Relaxed crystal structures

NdPt3B (P4mm), relaxed in PBE:
{"group": "P4mm", "cell": {"a": 4.046, "c": 5.095}, "sites": [["Nd", "1a", 0, 0, 0], ["Pt", "1b", 0.5, 0.5, 0.1147], ["Pt", "2c", 0.5, 0, 0.5172], ["B", "1b", 0.5, 0.5, 0.7028]]}

LaPt3B (P4mm), relaxed in PBE:
{"group": "P4mm", "cell": {"a": 4.065, "c": 5.146}, "sites": [["La", "1a", 0, 0, 0], ["Pt", "1b", 0.5, 0.5, 0.1119], ["Pt", "2c", 0.5, 0, 0.5161], ["B", "1b", 0.5, 0.5, 0.6985]]}

LaOsIrB2 (Fdd2), relaxed in PBE:
{"group": "Fdd2", "cell": {"a": 6.388, "b": 9.285, "c": 10.458}, "sites": [["La", "8a", 0, 0, 0], ["Os", "8a", 0, 0, 0.3636], ["Ir", "8a", 0, 0, 0.6321], ["B", "16b", -0.0031, 0.3217, -0.0042]]}

NaIrPtB2 (Fdd2), relaxed in PBE:
{"group": "Fdd2", "cell": {"a": 5.711, "b": 9.293, "c": 11.019}, "sites": [["Na", "8a", 0, 0, 0], ["Ir", "8a", 0, 0, 0.3764], ["Pt", "8a", 0, 0, 0.6328], ["B", "16b", -0.0144, 0.3245, 0]]}

KIrPtB2 (Fdd2), relaxed in PBE:
{"group": "Fdd2", "cell": {"a": 6.032, "b": 9.46, "c": 10.959}, "sites": [["K", "8a", 0, 0, 0], ["Ir", "8a", 0, 0, 0.3746], ["Pt", "8a", 0, 0, 0.6358], ["B", "16b", -0.0147, 0.3292, 0.0008]]}

NaRhPtB2 (Fdd2), relaxed in PBE:
{"group": "Fdd2", "cell": {"a": 5.662, "b": 9.281, "c": 10.986}, "sites": [["Na", "8a", 0, 0, 0], ["Rh", "8a", 0, 0, 0.373], ["Pt", "8a", 0, 0, 0.6282], ["B", "16b", -0.0078, 0.3246, -0.0014]]}

SrOsPtB2 (Fdd2), relaxed in PBE:
{"group": "Fdd2", "cell": {"a": 6.172, "b": 9.495, "c": 10.807}, "sites": [["Sr", "8a", 0, 0, 0], ["Os", "8a", 0, 0, 0.3735], ["Pt", "8a", 0, 0, 0.6364], ["B", "16b", -0.0189, 0.327, -0.0018]]}

Ir2CdB2 (Fddd), relaxed in PBE:
{"group": "Fddd", "origin": 2, "cell": {"a": 5.362, "b": 9.346, "c": 11.305}, "sites": [["Ir", "16g", 0.125, 0.125, 0.4998], ["Cd", "8a", 0.125, 0.125, 0.125], ["B", "16f", 0.125, 0.4485, 0.125]]}

AcPt3B (P4mm), relaxed in PBE:
{"group": "P4mm", "cell": {"a": 4.14, "c": 5.18}, "sites": [["Ac", "1a", 0, 0, 0], ["Pt", "1b", 0.5, 0.5, 0.111], ["Pt", "2c", 0.5, 0, 0.5156], ["B", "1b", 0.5, 0.5, 0.6949]]}

LaIr2BeB (Fdd2), relaxed in PBE:
{"group": "Fdd2", "cell": {"a": 11.088, "b": 6.176, "c": 9.484}, "sites": [["La", "8a", 0, 0, 0], ["Ir", "16b", 0.3704, -0.0166, -0.0062], ["B", "8a", 0, 0, 0.3221], ["Be", "8a", 0, 0, 0.676]]}

NaPt2BeB (Fdd2), relaxed in PBE:
{"group": "Fdd2", "cell": {"a": 11.691, "b": 5.583, "c": 9.481}, "sites": [["Na", "8a", 0, 0, 0], ["Pt", "16b", 0.3773, -0.0251, -0.001], ["B", "8a", 0, 0, 0.3271], ["Be", "8a", 0, 0, 0.685]]}

AcIr2BeB (Fdd2), relaxed in PBE:
{"group": "Fdd2", "cell": {"a": 11.258, "b": 6.175, "c": 9.687}, "sites": [["Ac", "8a", 0, 0, 0], ["Ir", "16b", 0.3704, -0.0172, -0.0014], ["B", "8a", 0, 0, 0.33], ["Be", "8a", 0, 0, 0.6757]]}

AcIr2Be2 (Fddd), relaxed in PBE:
{"group": "Fddd", "origin": 2, "cell": {"a": 5.779, "b": 9.954, "c": 12.25}, "sites": [["Ac", "8a", 0.125, 0.125, 0.125], ["Ir", "16g", 0.125, 0.125, 0.5016], ["Be", "16f", 0.125, 0.4512, 0.125]]}
